Relaxed crystal structures

Eu2Ta2O7Cl2 (C2/m), relaxed in r2SCAN:
{"group": "C2/m", "cell": {"a": 15.42, "b": 3.9, "c": 6.852, "beta": 114.02}, "sites": [["Eu", "4i", 0.3051, 0, 0.3372], ["Ta", "4i", 0.0344, 0, 0.3007], ["O", "2a", 0, 0, 0], ["O", "4i", 0.0808, 0, 0.6558], ["O", "4i", 0.1765, 0, 0.4371], ["O", "4i", 0.4511, 0, 0.6582], ["Cl", "4i", 0.3208, 0, 0.9336]]}

EuTaO4 (P2/c), relaxed in r2SCAN:
{"group": "P2/c", "cell": {"a": 5.193, "b": 5.51, "c": 5.362, "beta": 96.53}, "sites": [["Eu", "2e", 0, 0.7642, 0.25], ["Ta", "2f", 0.5, 0.3074, 0.25], ["O", "4g", 0.2722, 0.4391, 0.4913], ["O", "4g", 0.2564, 0.0855, 0.1034]]}

Ba2EuTaO6 (R-3), relaxed in r2SCAN:
{"group": "R-3", "cell": {"a": 6.053, "c": 14.617}, "sites": [["Ba", "6c", 0, 0, 0.2511], ["Eu", "3a", 0, 0, 0], ["Ta", "3b", 0, 0, 0.5], ["O", "18f", 0.0257, 0.4694, 0.2453]]}

EuTaO4 (C2/c), relaxed in r2SCAN:
{"group": "I2/a", "cell": {"a": 5.423, "b": 11.073, "c": 5.105, "beta": 95.53}, "sites": [["Eu", "4e", 0.25, 0.119, 0], ["Ta", "4e", 0.25, 0.6489, 0], ["O", "8f", 0.0127, 0.7196, 0.2175], ["O", "8f", 0.9052, 0.4596, 0.2411]]}

EuBeTaO5 (C2/c), relaxed in r2SCAN:
{"group": "A2/a", "cell": {"a": 7.212, "b": 8.734, "c": 6.451, "beta": 112.71}, "sites": [["Eu", "4e", 0.25, 0.1567, 0], ["Ta", "4b", 0.5, 0, 0.5], ["Be", "4e", 0.75, 0.1841, 0], ["O", "4e", 0.75, 0.0818, 0.5], ["O", "8f", 0.9128, 0.0644, 0.1813], ["O", "8f", 0.3795, 0.2053, 0.3931]]}

EuGeTaO6 (P312), relaxed in r2SCAN:
{"group": "P312", "cell": {"a": 5.118, "c": 4.983}, "sites": [["Eu", "1a", 0, 0, 0], ["Ta", "1d", "1/3", "2/3", 0.5], ["Ge", "1f", "2/3", "1/3", 0.5], ["O", "6l", 0.3752, 0.0126, 0.2859]]}

EuTaO4 (I41/amd), relaxed in r2SCAN:
{"group": "I4_1/amd", "origin": 2, "cell": {"a": 7.37, "c": 6.726}, "sites": [["Eu", "4a", 0, 0.75, 0.125], ["Ta", "4b", 0, 0.25, 0.375], ["O", "16h", 0, 0.4401, 0.1962]]}

EuTaO4 (I41/a), relaxed in r2SCAN:
{"group": "I4_1/a", "origin": 2, "cell": {"a": 5.271, "c": 11.092}, "sites": [["Eu", "4b", 0, 0.25, 0.625], ["Ta", "4a", 0, 0.25, 0.125], ["O", "16f", 0.1756, 1.0062, 0.2158]]}
